Relaxed surfaces of BaRb2Cu4O8 (C2/m)

Miller indices refer to the conventional cell with roughly a = 24.0 Å, b = 5.4 Å, c = 7.8 Å, beta = 99.3°. A slab's termination, or an adsorbate's site, needn't be the most stable one. Unless it was free, the lattice is the bulk crystal's, which may come from another functional.

A (311) slab (6 Ba, 24 Cu, 48 O and 12 Rb atoms), relaxed in r2SCAN:
90
Lattice="9.5276 0 0 2.9523 14.269 0 0 0 26.4444" pbc="T T F"
O 3.936 0.926 7.911
O 8.988 0.71 8.044
Rb 5.02 3.599 7.995
Rb 1.571 2.34 8.166
Cu 6.293 13.659 8.375
Cu 11.249 13.526 8.563
O 5.814 11.946 8.72
O 8.961 8.04 8.82
O 4.254 8.062 8.771
O 10.657 11.829 8.859
O 2.753 4.923 9.116
O 7.199 5.033 9.083
Cu 3.509 6.576 9.116
Cu 8.11 6.6 9.113
Ba 11.191 9.361 9.662
Ba 6.447 9.459 9.655
Rb 8.086 2.513 9.935
O 10.214 13.982 9.94
O 5.443 14.064 9.879
Cu 9.57 12.306 10.238
Cu 4.834 12.38 10.2
Rb 4.941 1.017 10.549
O 4.183 10.707 10.52
Cu 1.767 5.254 10.64
O 2.563 6.881 10.588
O 7.201 6.962 10.603
O 8.876 10.666 10.581
Cu 6.379 5.343 10.691
O 0.937 3.661 10.837
O 5.648 3.703 10.89
O 4.028 12.782 11.781
O 8.693 12.797 11.751
Rb 1.764 1.265 11.994
Cu 3.332 11.132 12.062
O 10.459 5.695 12.198
Cu 8.081 11.134 12.151
O 5.664 5.698 12.316
O 2.516 9.522 12.307
O 7.301 9.508 12.411
Cu 4.944 4.044 12.547
Cu 9.699 4.068 12.454
Rb 11.181 14.012 12.502
O 8.897 2.461 12.697
O 4.185 2.426 12.834
Ba 3.337 7.003 13.222
Ba 8.101 7.003 13.222
O 2.489 11.58 13.611
O 7.304 11.545 13.747
Cu 11.258 9.962 13.897
Rb 7.973 14.264 13.942
O 8.9 4.499 14.034
Cu 6.502 9.938 13.99
O 4.157 4.484 14.137
O 10.538 8.308 14.129
O 5.743 8.312 14.247
Cu 8.12 2.873 14.294
Cu 3.342 2.874 14.383
Rb 4.909 12.742 14.45
O 2.646 1.224 14.664
O 7.508 1.21 14.693
O 5.737 10.345 15.607
O 10.553 10.303 15.554
O 9 7.045 15.841
Cu 9.822 8.664 15.753
Cu 4.907 8.753 15.804
O 2.49 3.3 15.924
O 7.326 3.341 15.863
O 4.111 7.125 15.857
Rb 11.26 12.989 15.895
Cu 1.84 1.626 16.244
Cu 6.631 1.7 16.207
O 5.987 0.025 16.505
Rb 8.116 11.493 16.51
O 4.183 14.211 16.565
Ba 9.754 4.548 16.79
Ba 5.01 4.645 16.782
Cu 3.164 7.43 17.328
Cu 8.091 7.407 17.331
O 3.92 9.083 17.329
O 9.002 8.973 17.362
O 5.544 2.177 17.586
O 7.24 5.966 17.624
O 0.86 2.06 17.724
O 2.42 5.944 17.673
Cu 4.952 0.48 17.881
Cu 0.381 0.348 18.07
Rb 5.103 11.667 18.278
Rb 11.181 10.407 18.45
O 7.213 13.296 18.401
O 2.738 13.081 18.533
